Relaxed structures from a DFT study of interstitial H near the interface of Hf0.5Zr0.5O2/SiO2 on Si(001)

They can include metastable forms and reference structures, such as a clean host or a free molecule. Learned potentials proposed many of the starting structures, and made any amorphous part.

A periodic cell (H5Hf17O130Si122Zr16, charge +1), relaxed in r2SCAN:
290
Lattice="10.8885 0 0 0 10.8885 0 1.0861 -0.355 38.0228" pbc="T T T"
O 2.857 2.745 0.124
O 8.322 8.125 0.175
Si 4.032 3.874 0.298
Si 9.459 9.287 0.271
Si 1.594 1.755 0.425
Si 1.997 7.062 0.408
Si 4.098 9.395 0.417
Si 7.2 6.991 0.499
Si 7.51 1.817 0.576
Si 9.182 3.594 0.606
Si 2.826 0.065 1.611
Si 0.237 8.168 1.556
Si 8.481 0.036 1.719
Si 5.674 2.797 1.659
Si 3.03 5.475 1.737
Si 5.633 8.212 1.745
Si 8.309 5.402 1.795
Si 0.103 2.784 1.859
Si 4.271 1.39 2.978
Si 9.783 6.808 3.004
Si 1.533 9.549 3.006
Si 1.562 4.17 3.083
Si 4.349 6.819 3.136
Si 7.035 9.587 3.052
Si 9.787 1.309 3.196
Si 6.93 4.119 3.162
Si 5.63 0.04 4.388
Si 2.931 2.748 4.383
Si 8.352 2.72 4.443
Si 0.215 5.504 4.448
Si 2.916 8.203 4.391
Si 8.404 8.179 4.375
Si 0.259 -0.037 4.5
Si 5.65 5.48 4.541
Si 1.611 1.383 5.797
Si 6.985 1.375 5.786
Si 4.256 4.091 5.806
Si 9.736 4.102 5.781
Si 7.062 6.848 5.813
Si 1.572 6.858 5.788
Si 9.738 9.509 5.801
Si 4.289 9.554 5.77
Si 8.365 0.008 7.118
Si 0.218 2.739 7.139
Si 5.641 2.74 7.144
Si 2.914 5.481 7.139
Si 5.665 8.201 7.144
Si 2.955 0.027 7.168
Si 8.397 5.46 7.171
Si 0.209 8.17 7.169
Si 4.321 1.388 8.531
Si 9.722 1.369 8.482
Si 1.567 4.124 8.499
Si 7.005 4.091 8.505
Si 4.299 6.817 8.498
Si 9.75 6.816 8.545
Si 1.575 9.537 8.508
Si 7.032 9.556 8.511
Si 11.061 -0.013 9.838
Si 2.961 2.792 9.844
Si 5.699 0.032 9.878
Si 8.354 2.714 9.859
Si 5.653 5.454 9.869
Si 11.105 5.451 9.893
Si 2.955 8.185 9.864
Si 8.374 8.187 9.885
Si 1.569 1.386 11.082
Si 9.693 4.088 11.204
Si 1.592 6.826 11.23
Si 6.995 6.824 11.229
Si 4.359 9.539 11.207
Si 7.035 1.364 11.296
Si 4.324 4.111 11.281
Si 9.713 9.544 11.277
Si 2.972 0.087 12.412
Si 11.071 2.66 12.445
Si 2.972 5.518 12.617
Si 8.347 5.468 12.579
Si 5.687 8.186 12.642
Si 11.116 8.18 12.591
Si 8.337 -0.032 12.709
Si 5.685 2.733 12.666
Si 1.541 4.042 13.728
Si 1.676 9.609 13.763
Si 4.29 1.31 13.938
Si 9.797 1.328 13.942
Si 9.739 6.817 13.941
Si 7.024 4.127 14.033
Si 4.263 6.918 14.06
Si 7.008 9.487 14.167
Si 2.637 2.51 15.074
Si 10.948 5.188 15.083
Si 0.569 0.187 15.184
Si 8.741 2.981 15.191
Si 3.291 8.772 15.232
Si 5.862 5.765 15.322
Si 5.102 10.402 15.255
Si 8.243 7.847 15.464
O 1.579 1.392 15.638
O 9.856 4.09 15.708
O 7.064 6.768 15.795
H 0.85 5.82 16.163
O 3.089 3.31 16.422
O 8.173 2.208 16.521
O 11.214 10.252 16.593
H 5.371 -0.051 16.657
O 5.126 5.39 16.734
O 2.504 8.643 16.705
O 8.92 8.107 16.956
Si 1.298 9.352 17.546
Si 7.867 2.717 18.017
Si 2.599 3.369 17.957
O 6.475 3.54 17.961
O 10.034 5.911 17.985
O 1.072 3.962 18.062
Si 5.307 4.642 18.138
Si 9.798 7.504 18.183
O 11.236 8.238 18.243
O 9.228 3.471 18.531
O 2.673 1.894 18.598
Si 10.512 4.491 18.616
O 3.822 4.203 18.659
O 1.982 10.239 18.724
O 7.493 1.482 18.968
O 5.92 5.58 19.319
Si 2.073 0.744 19.537
O 9.016 7.725 19.627
O 0.571 1.241 19.933
O 6.668 10.071 19.986
O 10.76 4.746 20.197
Si 7.542 0.54 20.255
O 9.126 0.222 20.491
Si 6.377 5.191 20.817
O 2.94 0.578 20.896
Si 10.392 1.001 21.09
O 7.837 4.568 21.104
Si 9.233 7.988 21.21
Hf 6.018 8.786 21.297
O 5.312 4.136 21.482
O 6.361 6.66 21.534
O 7.071 1.225 21.639
O 10.416 8.947 21.559
O 3.293 5.736 21.723
Zr 9.75 4.447 21.792
O 10.039 2.39 21.926
O 4.164 8.23 21.952
O 7.882 8.566 22.031
O 9.384 6.595 22.095
O 2.867 3.128 22.216
Si 3.921 4.339 22.243
O 1.567 7.65 22.204
O 11.032 0.262 22.395
Si 3.041 7.16 22.421
O 5.434 10.263 22.576
Hf 3.159 1.031 22.793
Zr 0.699 9.208 23.143
O 11.337 4.766 23.154
Zr 7.616 6.621 23.331
O 2.594 9.956 23.316
Hf 6.6 0.857 23.519
O 4.921 1.94 23.601
O 1.607 1.781 23.783
O 3.875 4.553 23.911
O 6.496 5.004 23.876
Hf 10.442 1.519 24
O 8.42 1.955 24.029
O 8.893 4.856 23.955
O 3.372 7.175 24.093
O 5.909 7.602 24.098
Zr 4.463 9.187 24.12
Hf 1.864 3.792 24.209
Zr 10.496 6.007 24.708
O 11.509 7.826 24.723
O 8.788 7.439 24.793
O 10.565 10.6 24.828
O 6.281 10.157 24.895
Hf 5.058 5.919 25.023
O 3.743 0.323 25.108
Zr 7.567 3.617 25.062
O 11.004 3.053 25.311
O 1.439 5.46 25.476
O 6.611 1.673 25.586
Zr 4.547 2.24 25.755
O 2.709 2.992 25.969
O 5.629 4.035 25.999
Hf 2.177 7.301 26.066
O 3.764 8.743 26.079
O 6.713 6.35 26.402
O 3.811 6.047 26.573
O 9.855 5.971 26.619
Zr 6.823 -0.103 26.748
O 8.529 9.66 26.748
Hf 8.442 7.469 26.788
O 1.438 0.758 26.929
H 5.31 8.565 26.949
O 1.308 9.124 26.917
Hf 10.497 10.389 26.878
Zr 3.035 10.485 26.947
O 8.019 3.768 26.971
O 9.896 1.423 27.13
Hf 0.936 2.702 27.227
O 4.735 0.926 27.393
O 5.991 8.96 27.539
Zr 6.526 4.947 27.972
O 1.911 6.851 28.092
O 10.058 7.9 28.073
O 7.275 1.156 28.278
O 10.411 3.917 28.262
O 2.245 3.766 28.391
Hf 8.888 2.519 28.478
O 4.914 3.715 28.54
Zr 3.393 5.459 28.576
O 8.107 6.176 28.584
Hf 10.037 5.857 28.853
O 5.236 6.46 28.933
O 2.852 9.687 28.93
O 10.635 10.312 28.958
Zr 0.898 8.514 29.062
Zr 5.597 1.894 29.313
O 0.908 1.873 29.425
O 7.312 3.495 29.48
Hf 5.662 8.393 29.563
O 5.387 10.535 29.836
O 3.694 1.529 29.945
O 11.131 6.95 30.21
Hf 2.33 2.99 30.297
O 9.268 1.895 30.358
O 7.362 8.285 30.388
O 2.882 5.127 30.452
Hf 3.54 10.41 30.632
Zr 10.89 0.5 30.682
O 9.572 4.716 30.794
O 4.35 8.492 31.018
O 1.012 9.392 30.977
O 5.837 2.54 31.339
Zr 7.926 3.282 31.508
O 1.969 0.903 31.702
O 1.038 3.711 31.748
Si 10.574 4.55 32.047
Si 7.728 8.452 31.967
O 3.5 3.403 32.143
O 7.066 4.987 32.139
O 9.198 7.901 32.189
Hf 11.191 7.909 32.243
O 9.889 0.123 32.389
O 2.397 7.249 32.389
O 7.478 9.992 32.362
Si 4.828 2.636 32.621
Zr 2.517 5.209 32.587
O 7.806 1.731 32.713
O 11.222 5.859 32.719
O 6.533 7.635 32.794
O 3.204 9.88 32.812
Si 8.404 0.27 33.023
O 4.265 1.152 32.994
Si 2.751 0.521 33.11
O 9.735 3.646 33.139
O 4.737 6.01 33.058
Hf 4.04 7.996 33.119
Si 6.388 5.997 33.174
O 5.433 3.367 33.941
O 11.181 8.758 34.019
O 1.908 0.822 34.411
O 2.433 5.242 34.535
O 8.229 0.089 34.635
O 7.187 5.886 34.582
Si 9.967 3.478 34.813
O 3.392 7.654 34.949
O 11.498 2.93 35.135
O 8.774 2.536 35.314
O 9.241 7.51 35.307
O 3.472 2.59 35.401
O 9.624 4.952 35.359
Si 1.942 2.005 35.539
Si 5.102 2.842 35.476
Si 10.734 8.181 35.459
O 6.184 1.609 35.602
Si 8.477 6.103 35.565
Si 2.415 6.488 35.576
Si 7.795 1.275 35.653
O 11.792 7.008 35.812
O 5.435 3.849 36.709
O 10.802 9.263 36.69
O 1.853 1.315 36.996
O 2.834 5.909 37.025
O 8.155 0.82 37.144
O 7.854 6.032 37.056
H 5.827 9.603 37.22
H 10.744 3.652 37.291
O 4.105 7.897 37.963

A periodic cell (H5Hf17O130Si122Zr16, net moment 1 μB), relaxed in r2SCAN:
290
Lattice="10.8885 0 0 0 10.8885 0 1.0861 -0.355 38.0228" pbc="T T T"
O 2.859 2.735 0.194
Si 9.465 9.257 0.246
Si 4.043 3.856 0.272
O 8.32 8.105 0.251
Si 1.593 1.734 0.407
Si 2.008 7.034 0.36
Si 4.114 9.381 0.407
Si 7.522 1.786 0.512
Si 7.207 6.951 0.494
Si 9.196 3.577 0.581
Si 0.251 8.14 1.547
Si 2.835 0.048 1.611
Si 5.693 2.769 1.639
Si 8.488 0.02 1.704
Si 3.036 5.459 1.728
Si 5.64 8.189 1.746
Si 8.323 5.368 1.804
Si 0.101 2.761 1.857
Si 4.284 1.374 2.963
Si 9.795 6.787 2.993
Si 1.537 9.527 2.994
Si 7.043 9.57 3.037
Si 1.568 4.152 3.065
Si 4.346 6.802 3.128
Si 9.782 1.291 3.19
Si 6.935 4.089 3.154
Si 5.639 0.025 4.386
Si 2.939 2.732 4.379
Si 0.222 5.483 4.448
Si 2.917 8.189 4.397
Si 8.412 8.162 4.372
Si 8.355 2.701 4.454
Si 5.651 5.458 4.534
Si 0.261 10.832 4.495
Si 1.612 1.368 5.788
Si 6.986 1.356 5.79
Si 4.258 4.077 5.804
Si 9.741 4.088 5.781
Si 1.575 6.84 5.788
Si 7.063 6.83 5.803
Si 4.294 9.542 5.766
Si 9.742 9.493 5.798
Si 8.369 -0.01 7.128
Si 0.223 2.724 7.145
Si 2.917 5.466 7.149
Si 5.669 8.187 7.148
Si 2.957 0.016 7.171
Si 5.642 2.727 7.153
Si 8.398 5.447 7.175
Si 0.211 8.155 7.177
Si 4.317 1.378 8.536
Si 9.723 1.357 8.487
Si 1.568 4.111 8.506
Si 7.006 4.08 8.509
Si 4.302 6.806 8.502
Si 9.748 6.805 8.549
Si 1.577 9.526 8.508
Si 7.033 9.541 8.517
Si 5.698 0.024 9.888
Si 11.063 -0.024 9.85
Si 8.355 2.704 9.873
Si 2.959 2.781 9.863
Si 5.655 5.444 9.882
Si 11.103 5.439 9.906
Si 2.957 8.178 9.874
Si 8.373 8.172 9.902
Si 1.565 1.375 11.098
Si 9.69 4.08 11.218
Si 1.591 6.819 11.234
Si 6.994 6.811 11.246
Si 4.358 9.534 11.213
Si 7.033 1.357 11.306
Si 4.324 4.104 11.294
Si 9.713 9.534 11.287
Si 2.969 0.08 12.436
Si 11.066 2.651 12.472
Si 2.97 5.517 12.631
Si 8.342 5.452 12.611
Si 11.116 8.169 12.606
Si 8.336 -0.04 12.723
Si 5.686 2.729 12.687
Si 5.685 8.185 12.656
Si 1.538 4.044 13.737
Si 1.672 9.6 13.779
Si 4.287 1.309 13.955
Si 9.787 1.318 13.962
Si 9.739 6.81 13.955
Si 7.015 4.116 14.068
Si 4.255 6.93 14.067
Si 7.008 9.48 14.179
Si 2.636 2.522 15.103
Si 10.95 5.184 15.11
Si 0.562 0.177 15.212
Si 8.729 2.957 15.246
Si 5.844 5.774 15.347
Si 3.284 8.782 15.27
Si 5.108 10.408 15.275
Si 8.254 7.847 15.493
O 1.571 1.393 15.609
O 9.855 4.078 15.686
O 7.069 6.765 15.774
H 0.866 5.82 16.172
O 3.071 3.32 16.436
O 8.185 2.183 16.567
O 11.223 10.255 16.609
H 5.395 -0.041 16.669
O 5.068 5.451 16.73
O 2.506 8.669 16.727
O 8.934 8.121 16.954
Si 1.306 9.378 17.606
O 6.491 3.63 17.83
O 10.037 5.93 17.949
Si 2.59 3.384 17.994
Si 7.845 2.764 18.058
O 1.066 3.987 18.054
Si 5.306 4.691 18.143
Si 9.796 7.515 18.218
O 11.241 8.247 18.245
O 9.228 3.506 18.509
O 2.67 1.905 18.603
O 3.828 4.224 18.648
Si 10.51 4.527 18.651
O 1.994 10.278 18.745
O 7.366 1.605 19.04
O 5.937 5.631 19.284
Si 2.089 0.779 19.608
O 8.999 7.751 19.621
O 0.579 1.274 19.943
O 6.623 10.14 19.996
O 10.765 4.817 20.199
Si 7.506 0.599 20.301
O 9.112 0.315 20.373
Si 6.393 5.284 20.812
O 2.966 0.622 20.937
O 7.846 4.635 21.034
Si 10.352 1.062 21.075
Si 9.226 8.057 21.217
O 5.311 4.232 21.439
Hf 5.992 8.89 21.375
O 6.384 6.765 21.482
O 10.438 9.005 21.472
O 7.109 1.224 21.716
O 3.276 5.803 21.668
Zr 9.74 4.51 21.827
O 10.007 2.462 21.875
O 4.138 8.289 21.863
O 7.898 8.666 22.036
O 9.372 6.667 22.093
O 2.908 3.184 22.204
Si 3.927 4.425 22.226
O 1.556 7.72 22.166
O 10.929 0.308 22.386
Si 3.031 7.228 22.385
O 5.347 10.368 22.625
Hf 3.236 1.102 22.872
O 11.321 4.792 23.133
Zr 0.693 9.274 23.118
O 2.574 10.02 23.329
Zr 7.605 6.719 23.353
Hf 6.567 0.895 23.623
O 4.953 2.04 23.626
O 1.6 1.832 23.727
O 6.471 5.111 23.802
O 3.858 4.686 23.868
O 8.872 4.895 23.909
Hf 10.447 1.583 24.01
O 8.418 2.005 24.034
O 3.35 7.257 24.056
O 5.877 7.684 24.05
Hf 1.897 3.839 24.191
Zr 4.416 9.259 24.189
Zr 10.45 6.041 24.724
O 11.466 7.876 24.68
O 10.649 -0.229 24.796
O 8.735 7.475 24.831
O 6.271 10.154 24.925
Zr 7.513 3.651 24.992
Hf 5.042 5.998 25.012
O 3.762 0.395 25.133
O 11.042 3.115 25.297
O 1.431 5.511 25.407
O 6.585 1.694 25.623
O 2.748 3.047 25.925
O 5.621 4.107 25.88
Hf 2.102 7.339 26.03
Zr 4.624 2.271 26.06
O 3.683 8.773 26.067
O 6.718 6.276 26.346
O 9.857 6.028 26.611
O 3.759 6.114 26.586
O 8.637 9.708 26.589
Hf 10.516 10.45 26.832
Zr 6.802 10.566 26.837
O 1.49 0.81 26.899
O 8.057 3.702 26.886
Hf 8.318 7.552 26.859
O 1.263 9.122 26.945
Zr 3.023 10.468 26.974
O 9.977 1.482 27.068
Hf 1.002 2.756 27.198
O 4.811 0.638 27.448
O 6.502 8.716 27.658
Zr 6.527 4.814 27.863
O 1.545 6.724 27.977
O 5.09 3.164 28.073
O 7.407 1.03 28.247
O 10.443 3.917 28.233
O 9.927 7.943 28.159
Hf 8.919 2.498 28.415
O 2.34 3.831 28.379
O 8.112 6.056 28.522
Zr 3.281 5.731 28.587
Hf 10.069 5.869 28.761
H 3.629 7.691 28.891
O 10.607 10.358 28.93
O 5.331 6.104 28.965
O 2.66 9.89 29.004
Zr 11.703 8.539 29.053
Zr 5.709 1.681 29.302
O 0.969 1.897 29.404
O 7.301 3.412 29.445
Hf 5.604 8.145 29.4
O 5.413 10.43 29.747
O 3.777 1.52 29.992
Hf 2.408 2.994 30.239
O 11.111 6.939 30.23
O 9.299 1.901 30.331
O 2.962 5.123 30.468
O 7.216 8.039 30.459
Zr 10.916 0.517 30.648
Hf 3.614 10.38 30.62
O 9.556 4.676 30.799
O 11.77 9.373 30.99
O 4.443 8.514 31.069
O 5.85 2.537 31.326
Zr 7.927 3.275 31.443
O 1.983 0.871 31.7
O 1.069 3.711 31.685
Si 10.591 4.512 32.012
Si 7.657 8.393 31.959
O 3.495 3.374 32.173
O 7.096 4.972 32.182
O 9.143 7.881 32.233
Hf 11.13 7.865 32.195
O 7.467 9.972 32.273
O 9.894 0.126 32.369
O 2.387 7.234 32.371
Zr 2.515 5.199 32.535
Si 4.837 2.611 32.593
O 7.811 1.723 32.693
O 11.215 5.816 32.724
O 3.201 9.852 32.843
Si 8.396 0.245 32.946
O 6.516 7.632 32.928
O 4.283 1.133 33.019
Si 2.763 0.495 33.089
O 9.8 3.589 33.141
O 4.735 5.968 33.057
Hf 4.057 7.98 33.05
Si 6.38 5.973 33.194
O 5.445 3.335 33.936
O 11.176 8.704 34.021
O 1.932 0.808 34.411
O 2.43 5.202 34.525
O 8.202 0.044 34.579
O 7.168 5.822 34.629
Si 9.993 3.436 34.782
O 3.412 7.634 34.95
O 11.515 2.907 35.185
O 8.819 2.479 35.325
Si 5.121 2.814 35.446
O 9.624 4.89 35.384
O 9.25 7.451 35.368
Si 10.751 8.121 35.437
Si 1.963 1.982 35.522
O 3.496 2.56 35.461
Si 2.44 6.465 35.523
Si 7.813 1.231 35.593
O 6.207 1.592 35.629
Si 8.478 6.041 35.557
O 11.82 6.983 35.865
O 5.446 3.817 36.71
O 10.792 9.221 36.689
O 1.865 1.288 37.001
O 2.866 5.878 37.002
O 8.171 0.764 37.109
O 7.874 5.974 37.08
H 5.849 9.596 37.222
H 10.798 3.68 37.301
O 4.115 7.886 37.987

A periodic cell (H5Hf17O130Si122Zr16, net moment 1 μB), relaxed in r2SCAN:
290
Lattice="10.8885 0 0 0 10.8885 0 1.0861 -0.355 38.0228" pbc="T T T"
O 2.862 2.744 0.146
O 8.323 8.127 0.202
Si 4.041 3.87 0.289
Si 9.468 9.282 0.268
Si 1.601 1.746 0.421
Si 2.012 7.059 0.39
Si 4.11 9.399 0.421
Si 7.211 6.981 0.5
Si 7.518 1.812 0.576
Si 9.19 3.591 0.607
Si 0.247 8.159 1.548
Si 2.834 0.065 1.617
Si 8.491 0.033 1.719
Si 5.68 2.795 1.657
Si 3.038 5.474 1.729
Si 5.64 8.205 1.744
Si 8.317 5.396 1.802
Si 0.109 2.776 1.856
Si 4.277 1.391 2.979
Si 9.79 6.807 3.003
Si 1.535 9.544 3.002
Si 7.039 9.585 3.049
Si 1.566 4.169 3.075
Si 4.35 6.817 3.134
Si 9.79 1.308 3.198
Si 6.932 4.116 3.163
Si 5.632 0.038 4.386
Si 2.932 2.749 4.38
Si 8.353 2.718 4.444
Si 0.218 5.501 4.445
Si 2.916 8.201 4.389
Si 8.407 8.178 4.373
Si 0.261 -0.04 4.497
Si 5.65 5.479 4.539
Si 1.609 1.384 5.793
Si 6.983 1.374 5.786
Si 4.253 4.093 5.805
Si 9.735 4.103 5.78
Si 7.061 6.849 5.81
Si 1.571 6.858 5.787
Si 9.737 9.51 5.799
Si 4.287 9.555 5.768
Si 8.362 0.008 7.118
Si 0.214 2.738 7.137
Si 5.636 2.74 7.142
Si 2.911 5.483 7.139
Si 5.662 8.201 7.143
Si 2.951 0.028 7.165
Si 8.393 5.46 7.168
Si 0.205 8.17 7.167
Si 4.313 1.39 8.529
Si 9.715 1.372 8.482
Si 1.56 4.126 8.496
Si 6.997 4.093 8.503
Si 4.293 6.82 8.499
Si 9.743 6.819 8.543
Si 1.568 9.539 8.505
Si 7.027 9.558 8.509
Si 11.052 -0.012 9.837
Si 2.951 2.794 9.842
Si 5.691 0.035 9.874
Si 8.343 2.717 9.858
Si 5.645 5.455 9.87
Si 11.095 5.452 9.89
Si 2.946 8.189 9.864
Si 8.364 8.187 9.884
Si 1.557 1.391 11.08
Si 9.678 4.096 11.202
Si 1.579 6.829 11.226
Si 6.986 6.826 11.231
Si 4.35 9.546 11.203
Si 7.022 1.368 11.295
Si 4.312 4.113 11.28
Si 9.7 9.546 11.276
Si 2.964 0.097 12.407
Si 11.051 2.665 12.44
Si 2.957 5.52 12.612
Si 8.335 5.472 12.586
Si 5.674 8.191 12.639
Si 11.101 8.181 12.589
Si 8.32 -0.031 12.707
Si 5.671 2.736 12.668
Si 1.517 4.049 13.718
Si 1.663 9.617 13.747
Si 4.271 1.319 13.944
Si 9.775 1.335 13.938
Si 7.007 4.13 14.037
Si 9.725 6.827 13.951
Si 4.246 6.923 14.051
Si 6.99 9.491 14.168
Si 2.61 2.523 15.073
Si 10.931 5.191 15.088
Si 0.548 0.19 15.166
Si 8.718 2.978 15.203
Si 3.266 8.772 15.223
Si 5.839 5.77 15.319
Si 5.079 10.405 15.256
Si 8.224 7.857 15.477
O 1.558 1.394 15.624
O 9.838 4.09 15.696
O 7.045 6.771 15.781
H 0.837 5.816 16.167
O 3.037 3.352 16.405
O 8.154 2.206 16.529
O 11.177 10.238 16.555
H 5.353 -0.053 16.658
O 5.093 5.406 16.723
O 2.462 8.629 16.68
O 8.882 8.119 16.968
Si 1.261 9.351 17.526
O 6.45 3.559 17.926
Si 7.838 2.728 18.029
Si 2.564 3.396 17.952
O 9.996 5.927 17.98
O 1.041 3.991 18.072
Si 5.285 4.66 18.133
Si 9.759 7.517 18.206
O 11.202 8.248 18.233
O 2.649 1.906 18.547
O 9.202 3.486 18.519
O 3.797 4.221 18.644
Si 10.476 4.514 18.639
O 1.955 10.26 18.667
O 7.442 1.507 18.983
O 5.903 5.604 19.297
Si 2.052 0.759 19.496
O 8.987 7.748 19.643
O 11.442 1.265 19.887
O 6.643 10.079 19.978
O 10.713 4.782 20.209
Si 7.522 0.542 20.263
O 9.119 0.242 20.438
O 2.94 0.566 20.826
Si 6.349 5.216 20.808
Si 10.378 1.024 21.055
O 7.797 4.564 21.072
Si 9.168 8.009 21.24
Hf 5.958 8.811 21.308
O 5.266 4.161 21.44
O 6.33 6.673 21.532
O 10.337 8.977 21.604
O 7.079 1.205 21.658
O 3.211 5.74 21.666
Zr 9.697 4.469 21.816
O 10.015 2.41 21.886
O 4.108 8.221 21.865
O 2.811 3.118 22.096
O 9.307 6.609 22.104
O 7.82 8.589 22.052
Si 3.845 4.335 22.152
O 1.516 7.69 22.16
O 11.049 0.292 22.344
Si 2.984 7.175 22.368
O 5.373 10.272 22.578
Hf 3.141 1.033 22.727
O 11.279 4.805 23.138
Zr 0.677 9.234 23.148
O 2.584 9.98 23.302
Zr 7.558 6.651 23.371
Hf 6.578 0.837 23.548
O 4.862 1.916 23.539
O 1.617 1.804 23.756
O 3.821 4.523 23.827
O 8.843 4.858 23.95
O 6.452 5.022 23.921
Hf 10.437 1.537 23.965
O 8.418 1.947 24.024
O 3.3 7.156 24.035
O 5.817 7.588 24.084
Hf 1.804 3.819 24.171
Zr 4.422 9.203 24.169
O 11.436 7.843 24.714
Zr 10.41 6.018 24.763
O 10.65 10.64 24.793
Hf 4.91 5.89 24.946
O 8.677 7.438 24.857
O 6.306 10.13 24.873
O 3.783 0.285 25.148
Zr 7.505 3.579 25.06
O 10.983 3.069 25.269
O 6.526 1.717 25.512
O 1.38 5.472 25.456
Zr 4.489 2.248 25.708
O 2.669 3.071 25.925
O 5.573 4.067 26.035
O 3.671 8.698 26.041
Hf 2.098 7.314 26.074
O 6.519 6.456 26.427
O 3.736 6.047 26.547
O 8.655 9.764 26.645
O 9.843 6.033 26.667
Zr 6.645 -0.239 26.809
H 6.07 7.226 26.848
O 7.992 3.807 26.949
Hf 8.425 7.701 26.884
O 1.284 9.132 26.948
Hf 10.546 10.467 26.854
O 1.531 0.803 26.966
Zr 3.112 10.442 26.994
O 9.975 1.496 27.115
Hf 0.949 2.723 27.196
O 4.698 1.104 27.414
O 6.625 8.676 27.645
Zr 6.495 4.898 28.024
O 1.849 6.848 28.101
O 10.001 7.937 28.143
O 7.281 1.175 28.221
O 10.4 3.93 28.261
Hf 8.882 2.506 28.448
O 2.266 3.757 28.388
O 4.897 3.76 28.642
Zr 3.358 5.484 28.57
O 8.049 6.178 28.586
Hf 9.986 5.861 28.836
O 5.215 6.455 28.895
O 2.808 9.663 28.984
O 10.64 10.345 28.953
Zr 0.862 8.531 29.081
Zr 5.61 1.892 29.256
O 0.915 1.888 29.461
O 7.316 3.502 29.468
Hf 5.807 8.369 29.48
O 5.424 10.479 29.662
O 3.741 1.492 29.984
O 11.082 6.949 30.227
O 9.246 1.884 30.341
Hf 2.369 2.969 30.283
O 2.868 5.132 30.453
O 7.406 8.201 30.483
Hf 3.622 10.364 30.615
Zr 10.902 0.501 30.681
O 9.573 4.682 30.815
O 4.466 8.505 31.015
O 0.941 9.379 31.003
O 5.871 2.513 31.333
Zr 7.94 3.257 31.499
O 1.989 0.868 31.699
O 1.069 3.683 31.749
Si 10.6 4.515 32.043
Si 7.73 8.425 32.048
O 3.533 3.393 32.133
O 7.091 4.973 32.153
Hf 11.184 7.874 32.241
O 9.193 7.876 32.319
O 9.894 0.133 32.401
O 2.421 7.233 32.358
O 7.477 9.98 32.395
Si 4.855 2.615 32.603
Zr 2.537 5.193 32.568
O 7.816 1.73 32.747
O 11.244 5.825 32.722
O 3.239 9.855 32.8
O 6.528 7.622 32.883
Si 8.415 0.265 33.032
O 4.288 1.139 33.002
Si 2.776 0.493 33.091
O 4.752 5.969 33.054
Hf 4.082 7.974 33.066
O 9.772 3.612 33.152
Si 6.4 5.965 33.194
O 5.452 3.346 33.937
O 11.22 8.734 34.03
O 1.945 0.793 34.408
O 2.446 5.229 34.531
O 7.213 5.837 34.602
O 8.253 0.075 34.652
Si 9.996 3.454 34.813
O 3.43 7.643 34.924
O 11.522 2.899 35.153
O 8.803 2.523 35.344
O 9.274 7.482 35.337
O 3.494 2.569 35.418
O 9.66 4.927 35.375
Si 1.968 1.974 35.53
Si 5.121 2.827 35.465
Si 10.768 8.161 35.459
O 6.206 1.6 35.616
Si 8.508 6.072 35.567
Si 2.455 6.485 35.552
Si 7.816 1.265 35.655
O 11.836 7.008 35.846
O 5.446 3.835 36.708
O 10.812 9.252 36.695
O 1.875 1.288 36.996
O 2.883 5.905 37.01
O 7.883 6.006 37.066
O 8.162 0.807 37.155
H 5.844 9.613 37.23
H 10.762 3.657 37.301
O 4.111 7.91 37.973
